Relaxed structures from a DFT study of an O vacancy near the interface of amorphous Al2O3 on amorphous In3GaZn2O8

They can include metastable forms and reference structures, such as a clean host or a free molecule. Learned potentials proposed many of the starting structures, and made any amorphous part.

A reaction's end (Al52Ga10H2In30O157Zn20, charge +2), relaxed in HSE06:
271
Lattice="11 0 0 0 11 0 0 0 26.1985" pbc="T T T"
O 7.538 9.473 0.241
O 0.325 10.07 0.216
In 8.244 3.534 0.382
In 2.582 3.768 0.641
O 5.528 7.18 0.588
Zn 6.92 0.228 0.791
Zn 3.587 0.358 0.773
O 9.256 5.175 1.006
Ga 5.734 5.3 1.027
In 9.393 9.126 1.049
O 5.992 3.212 1.125
In 3.481 7.481 1.107
O 1.335 7.73 1.151
O 3.864 5.235 1.42
In 0.1 6.045 1.386
Zn 0.061 2.469 1.603
O 9.194 2.278 1.702
O 3.265 9.686 1.747
O 3.283 2.061 1.916
Zn 1.332 9.731 1.954
O 1.066 4.004 2.289
O 5.831 0.145 2.418
O 9.47 7.519 2.368
O 0.865 0.846 2.567
O 8.843 10.533 2.553
In 5.341 2.147 2.739
O 6.538 5.679 2.72
Zn 8.469 5.766 2.681
O 3.959 7.277 3.175
Ga 10.316 0.15 3.445
Zn 4.072 5.154 3.413
Ga 2.327 1.605 3.489
Zn 8.858 2.755 3.515
O 0.57 6.546 3.615
O 0.227 9.492 3.624
In 4.249 9.498 3.573
O 7.149 1.998 3.923
O 9.436 4.533 4
Ga 10.203 7.782 4.067
In 7.233 10.755 4.104
O 4.686 3.489 4.163
O 6.115 8.991 4.21
O 3.471 0.379 4.289
In 0.63 4.482 4.306
Zn 2.322 7.133 4.271
In 6.359 6.94 4.481
O 10.032 1.518 4.595
O 1.751 2.621 4.941
O 2.65 5.301 4.853
O 8.502 7.169 4.93
O 2.892 8.746 5.21
Zn 1.144 9.561 5.379
In 6.237 2.92 5.569
O 6.803 5.033 5.622
O 8.734 10.24 5.584
O 10.774 8.178 5.877
Zn 4.253 0.575 6.029
O 6.273 0.591 5.952
In 8.91 5.047 5.991
O 5.18 7.03 6.231
In 3.029 3.951 6.292
O 0.071 4.912 6.288
In 9.113 1.116 6.428
Zn 1.107 1.669 6.562
O 4.431 2.446 6.653
O 8.056 3.003 6.697
In 8.783 8.432 6.7
O 1.135 10.73 6.884
Zn 0.321 6.648 7.013
In 3.861 8.306 7.059
Zn 5.802 5.515 7.223
O 10.52 2.114 7.499
O 9.27 6.487 7.591
O 4.297 10.329 7.583
O 1.726 7.831 7.846
O 2.044 2.925 7.908
O 7.168 8.827 7.926
In 6.413 10.811 7.905
O 4.11 4.808 8.017
Ga 0.905 9.544 8.232
O 8.31 0.641 8.353
In 3.973 2.523 8.733
In 7.703 2.809 8.751
O 6.761 4.854 8.871
O 10.168 9.283 8.887
O 5.923 1.743 8.969
In 0.279 3.053 9.128
Zn 8.531 5.707 9.182
O 4.384 8.045 9.154
O 9.31 3.923 9.72
Zn 2.221 7.578 9.757
In 6.54 8.191 9.771
O 1.826 9.659 9.85
In 3.947 10.074 9.814
In 4.784 5.295 9.935
O 3.316 1.018 9.996
In 9.347 0.103 10.062
O 6.059 10.216 10.168
O 10.941 1.311 10.296
O 8.473 7.282 10.399
Ga 10.121 8.151 10.398
O 4.315 3.422 10.648
Zn 1.586 0.48 10.694
O 0.495 7.003 10.679
O 1.31 3.833 10.829
Zn 6.035 1.236 10.861
O 8.002 1.617 10.884
O 3.191 6.413 10.983
O 5.98 6.57 11.043
O 9.837 9.599 11.589
Ga 2.865 2.978 11.686
In 8.797 3.267 11.7
H 0.324 3.452 11.869
In 1.518 5.652 11.971
O 3.763 9.508 12.04
Zn 7.74 6.659 12.182
In 4.517 7.474 12.273
O 2.072 1.445 12.353
O 10.615 3.391 12.619
O 5.425 1.165 12.668
O 7.89 4.77 12.696
O 6.266 8.472 12.79
Zn 5.504 10.269 12.881
O 2.858 4.295 12.966
Ga 9.935 8.998 13.342
O 8.716 7.633 13.568
H 10.291 1.061 13.653
Ga 0.921 1.362 13.746
O 0.625 8.329 13.732
In 2.495 9.33 13.677
O 0.542 5.643 13.829
O 3.406 7.389 13.962
Ga 6.017 1.935 14.2
Al 10.892 4.092 14.246
O 7.877 2.349 14.283
O 5.762 3.775 14.277
Al 7.55 4.209 14.351
Zn 3.958 4.433 14.448
O 1.483 10.869 14.594
In 7.14 8.496 14.68
O 6.384 10.46 14.719
O 0.963 2.84 14.815
Al 0.662 7.006 14.912
O 9.475 9.945 14.893
O 9.393 4.421 15.101
In 9.165 1.033 15.357
O 7.28 5.672 15.421
O 3.104 9.265 15.719
O 5.327 1.562 15.939
O 10.19 7.21 15.893
Al 3.647 7.537 15.855
O 4.091 5.717 15.961
Al 8.955 5.936 16.027
O 5.636 7.646 15.983
O 1.91 6.734 16.074
O 3.044 3.483 16.318
Al 1.906 10.438 16.319
Al 6.151 0.034 16.358
Al 9.798 8.925 16.363
Al 5.789 5.836 16.48
Al 1.269 2.606 16.615
O 10.406 2.034 16.734
Al 2.38 5.129 16.727
O 8.098 8.463 16.663
O 7.831 0.382 16.844
O 2.088 1.081 16.883
O 0.332 9.665 16.948
Al 4.58 2.83 16.99
O 0.635 4.302 16.994
O 5.762 4.151 17.273
Al 9.805 3.571 17.432
O 5.499 9.799 17.42
Al 6.558 8.251 17.538
O 8.905 5.141 17.592
O 8.069 2.862 17.842
O 3.817 7.691 17.862
O 6.641 6.396 18.009
Al 7.284 4.423 18.169
O 2.611 10.202 18.199
Al 7.915 1.221 18.404
Al 4.095 9.336 18.37
O 4.214 1.984 18.464
O 2.52 5.284 18.466
Al 2.55 1.087 18.727
O 1.437 2.571 18.732
Al 0.847 9.599 18.697
Al 2.701 6.932 18.997
Al 1.103 4.363 19.149
O 6.463 0.596 19.179
O 10.232 3.486 19.209
O 1.326 7.979 19.179
O 6.823 8.536 19.278
O 10.158 9.093 19.278
O 9.346 0.87 19.376
O 0.827 0.213 19.532
Al 10.901 1.833 19.531
O 0.036 5.751 19.468
Al 7.212 6.809 19.74
O 7.51 4.733 19.907
Al 10.659 7.437 19.934
Al 5.064 1.531 19.995
Al 9.432 5.046 19.982
O 8.923 6.813 20.052
O 4.519 9.341 20.149
Al 6.36 9.984 20.325
Al 9.464 10.341 20.278
O 3.341 0.862 20.409
O 3.433 6.765 20.577
O 1.841 4.301 20.913
O 5.925 6.387 20.895
O 5.9 2.832 20.976
O 7.959 10.224 21.082
O 0.465 1.906 21.249
Al 4.822 7.758 21.335
O 5.552 0.363 21.396
Al 6.117 4.632 21.35
Al 0.957 0.194 21.467
O 2.054 9.815 21.535
Al 3.774 10.458 21.499
O 0.136 7.434 21.642
O 9.833 4.639 21.651
Al 2.934 5.493 21.677
O 10.411 10.416 21.731
O 6.161 8.799 21.968
Al 1.357 3.095 22.108
O 4.35 4.567 22.227
Al 6.499 1.677 22.315
Al 1.68 8.162 22.403
Al 0.094 5.764 22.547
O 3.604 8.303 22.584
O 8.154 2.296 22.696
Al 7.539 9.588 22.674
O 7.168 4.854 22.842
O 1.871 6.311 22.815
O 2.743 2.413 23.018
Al 8.8 4.095 22.985
O 0.628 4.055 23.341
O 3.954 10.918 23.296
O 0.995 0.426 23.418
Al 10.437 10.012 23.431
Al 4.127 3.386 23.523
O 8.966 8.914 23.475
O 7.008 0.095 23.567
O 5.564 2.37 23.693
O 9.8 5.891 23.783
Al 2.624 0.855 23.882
O 0.728 8.821 23.866
O 4.992 6.473 24.033
Al 6.527 5.782 24.228
Al 4.115 7.926 24.216
Al 8.531 1.515 24.266
Al 5.387 10.82 24.343
Al 9.226 7.389 24.419
O 9.817 0.329 24.566
O 9.328 3.358 24.603
O 7.528 7.134 24.832
O 5.356 9.117 24.807
Al 0.056 3.844 24.969
O 3.998 3.392 25.302
Al 0.506 0.606 25.365
O 2.793 8.051 25.353
O 2.318 0.599 25.552
Al 5.67 2.579 25.588
O 6.578 4.644 25.578
Al 0.999 8.416 25.625
O 7.441 1.795 25.65
O 5.165 0.766 25.834
O 10.246 7.776 25.797
Al 6.513 8.223 25.807
O 0.442 2.327 25.853
O 1.01 4.934 25.977

A reaction's end (Al52Ga10H2In30O157Zn20, charge +2), relaxed in HSE06:
271
Lattice="11 0 0 0 11 0 0 0 26.1985" pbc="T T T"
O 0.317 10.069 0.214
O 7.527 9.476 0.258
In 8.239 3.538 0.388
In 2.579 3.779 0.645
O 5.525 7.182 0.587
Zn 6.9 0.234 0.795
Zn 3.574 0.374 0.775
O 9.245 5.186 1.007
Ga 5.735 5.308 1.031
O 5.99 3.22 1.141
In 3.473 7.487 1.093
O 1.323 7.725 1.144
In 9.381 9.118 1.068
O 3.866 5.24 1.42
In 0.099 6.034 1.397
Zn 0.06 2.468 1.602
O 9.192 2.288 1.712
O 3.267 9.695 1.742
O 3.296 2.074 1.929
Zn 1.332 9.726 1.945
O 1.054 4.019 2.283
O 5.847 0.162 2.444
O 9.467 7.52 2.401
O 0.868 0.846 2.567
O 8.862 10.531 2.579
O 6.535 5.689 2.739
Zn 8.472 5.761 2.691
In 5.353 2.165 2.775
O 3.954 7.292 3.153
Zn 4.117 5.188 3.409
Ga 10.335 0.144 3.472
Ga 2.338 1.585 3.486
Zn 8.881 2.763 3.529
O 0.579 6.548 3.631
O 0.251 9.487 3.632
In 4.275 9.492 3.561
O 7.171 2.007 3.948
O 9.453 4.543 4.012
Ga 10.215 7.785 4.099
In 7.261 10.748 4.128
O 4.717 3.527 4.208
O 6.142 8.982 4.199
O 3.494 0.372 4.29
In 0.653 4.483 4.317
Zn 2.335 7.143 4.266
In 6.413 6.946 4.52
O 10.057 1.526 4.614
O 2.67 5.314 4.841
O 1.778 2.619 4.926
O 8.534 7.181 4.991
O 2.958 8.725 5.224
Zn 1.208 9.538 5.359
In 6.311 2.906 5.617
O 8.782 10.228 5.603
O 6.851 5.019 5.651
O 10.825 8.177 5.901
Zn 4.295 0.544 6.03
O 6.318 0.563 5.973
In 8.948 5.068 6.014
In 3.144 3.928 6.206
O 0.088 4.886 6.311
O 5.258 7.04 6.283
In 9.159 1.113 6.451
Zn 1.186 1.648 6.559
O 4.496 2.418 6.641
O 8.145 3.01 6.759
In 8.833 8.455 6.782
O 1.269 10.707 6.851
Zn 0.372 6.636 7.02
In 3.913 8.294 7.098
Zn 5.884 5.52 7.268
O 10.632 1.882 7.638
O 9.341 6.5 7.623
O 4.329 10.316 7.593
O 2.102 2.975 7.822
O 1.796 7.823 7.857
In 6.43 10.802 7.949
O 4.202 4.788 8.038
O 7.232 8.829 8.063
Ga 0.972 9.541 8.198
O 8.324 0.625 8.341
In 4.024 2.579 8.711
In 7.76 2.823 8.83
O 10.217 9.286 8.834
O 6.852 4.857 8.91
O 5.954 1.763 8.961
In 0.383 3.101 9.08
Zn 8.615 5.708 9.21
O 4.418 8.087 9.249
O 9.469 3.951 9.732
Zn 2.293 7.584 9.771
O 1.808 9.712 9.849
In 3.932 10.147 9.815
O 3.228 1.083 9.895
In 9.415 0.117 9.987
In 4.877 5.294 9.974
In 6.594 8.263 9.959
O 6.031 10.298 10.193
O 8.546 7.271 10.436
Ga 10.185 8.154 10.358
O 10.87 1.455 10.49
Zn 1.55 0.545 10.699
O 4.434 3.407 10.659
O 1.421 3.847 10.735
O 0.553 7.007 10.653
O 8.058 1.698 10.812
Zn 6.086 1.339 10.884
O 3.231 6.377 10.989
O 6.069 6.525 11.152
O 9.909 9.616 11.526
Ga 2.924 3.007 11.62
In 9.331 3.049 11.666
In 1.496 5.577 11.919
O 3.648 9.56 12.033
Zn 7.919 6.406 12.149
In 4.499 7.529 12.226
O 2.238 1.45 12.336
H 8.14 0.32 12.546
O 5.391 1.249 12.667
O 8.301 4.581 12.731
O 6.19 8.643 12.657
O 2.868 4.297 12.943
Zn 5.354 10.367 12.881
H 7.917 10.876 13.101
O 10.443 2.508 13.303
Ga 9.876 9.003 13.274
O 8.623 7.67 13.489
In 2.347 9.32 13.619
Ga 1.132 1.579 13.734
O 0.34 5.464 13.719
O 0.538 8.235 13.668
O 3.394 7.409 13.917
Ga 5.969 1.993 14.212
O 5.819 3.848 14.164
Al 7.635 4.15 14.342
Zn 4.037 4.562 14.336
Al 10.834 3.906 14.385
O 7.808 2.312 14.453
O 1.251 10.927 14.496
In 7.024 8.489 14.574
O 6.283 10.445 14.726
Al 0.556 6.862 14.798
O 9.481 10.009 14.823
O 1.199 2.946 14.922
In 9.098 1.033 15.436
O 9.414 4.34 15.351
O 7.294 5.651 15.388
O 2.949 9.271 15.641
O 10.143 7.188 15.835
Al 3.574 7.54 15.791
O 5.289 1.589 15.942
O 4.079 5.717 15.92
O 1.852 6.645 15.928
O 5.598 7.647 15.928
Al 8.902 5.953 16.111
Al 1.779 10.457 16.246
Al 9.758 8.921 16.275
Al 6.089 0.041 16.353
Al 5.781 5.837 16.447
O 3.054 3.486 16.463
O 8.065 8.449 16.573
O 10.422 2.037 16.674
Al 1.333 2.618 16.703
Al 2.38 5.122 16.71
O 7.773 0.331 16.88
O 2.088 1.049 16.857
O 0.254 9.677 16.924
Al 4.571 2.828 17.041
O 0.619 4.304 17.055
O 5.752 4.157 17.265
Al 9.786 3.595 17.352
O 5.438 9.792 17.396
Al 6.538 8.271 17.489
O 8.866 5.166 17.683
O 8.053 2.841 17.802
O 3.73 7.699 17.792
O 6.605 6.429 17.97
Al 7.261 4.386 18.176
O 2.561 10.181 18.199
Al 7.876 1.213 18.416
O 2.487 5.312 18.45
Al 4.046 9.324 18.357
O 4.199 1.94 18.487
Al 2.526 1.04 18.732
O 1.424 2.545 18.711
Al 0.799 9.597 18.678
Al 2.657 6.946 18.982
Al 1.058 4.372 19.098
O 6.43 0.589 19.194
O 10.21 3.478 19.166
O 1.274 7.976 19.157
O 6.808 8.556 19.237
O 10.12 9.097 19.284
O 9.318 0.875 19.371
O 0.79 0.209 19.52
Al 10.873 1.838 19.522
O 0.003 5.756 19.467
Al 7.175 6.827 19.708
O 7.458 4.71 19.903
Al 9.396 5.041 19.939
Al 10.614 7.439 19.929
Al 5.026 1.507 20.025
O 8.879 6.81 20.04
O 4.492 9.324 20.132
Al 6.336 9.978 20.315
Al 9.439 10.348 20.281
O 3.295 0.835 20.431
O 3.402 6.777 20.557
O 1.817 4.297 20.88
O 5.894 6.385 20.863
O 5.867 2.816 20.99
O 7.932 10.23 21.08
O 0.447 1.907 21.236
Al 6.095 4.628 21.337
Al 4.798 7.752 21.318
O 5.517 0.341 21.406
Al 0.94 0.194 21.457
O 2.015 9.796 21.529
Al 3.742 10.421 21.515
O 9.796 4.64 21.622
Al 2.905 5.489 21.645
O 0.094 7.439 21.636
O 10.386 10.431 21.732
O 6.147 8.785 21.947
Al 1.34 3.101 22.088
O 4.324 4.574 22.213
Al 6.478 1.663 22.326
Al 1.643 8.157 22.393
Al 0.059 5.763 22.518
O 3.59 8.318 22.571
O 8.132 2.299 22.697
Al 7.511 9.588 22.669
O 7.139 4.858 22.834
O 1.844 6.312 22.784
O 2.722 2.427 23.017
Al 8.777 4.104 22.971
O 0.599 4.058 23.319
O 3.925 10.915 23.308
O 0.982 0.426 23.416
Al 10.414 10.017 23.428
Al 4.111 3.397 23.52
O 8.941 8.921 23.473
O 6.976 0.094 23.561
O 5.542 2.37 23.698
O 9.772 5.894 23.764
Al 2.604 0.871 23.881
O 0.699 8.816 23.862
O 4.972 6.477 24.029
Al 6.508 5.785 24.225
Al 4.101 7.935 24.205
Al 8.531 1.541 24.27
Al 5.363 10.828 24.349
Al 9.21 7.393 24.413
O 9.802 0.335 24.566
O 9.312 3.366 24.595
O 7.511 7.136 24.829
O 5.345 9.12 24.806
Al 0.046 3.846 24.956
O 3.987 3.401 25.303
O 2.777 8.056 25.342
Al 0.49 0.607 25.364
O 2.304 0.621 25.556
Al 5.661 2.591 25.593
O 6.563 4.643 25.577
Al 0.977 8.414 25.62
O 7.432 1.803 25.652
O 5.157 0.772 25.843
O 0.415 2.329 25.848
O 10.222 7.778 25.799
Al 6.506 8.229 25.807
O 1.002 4.933 25.968
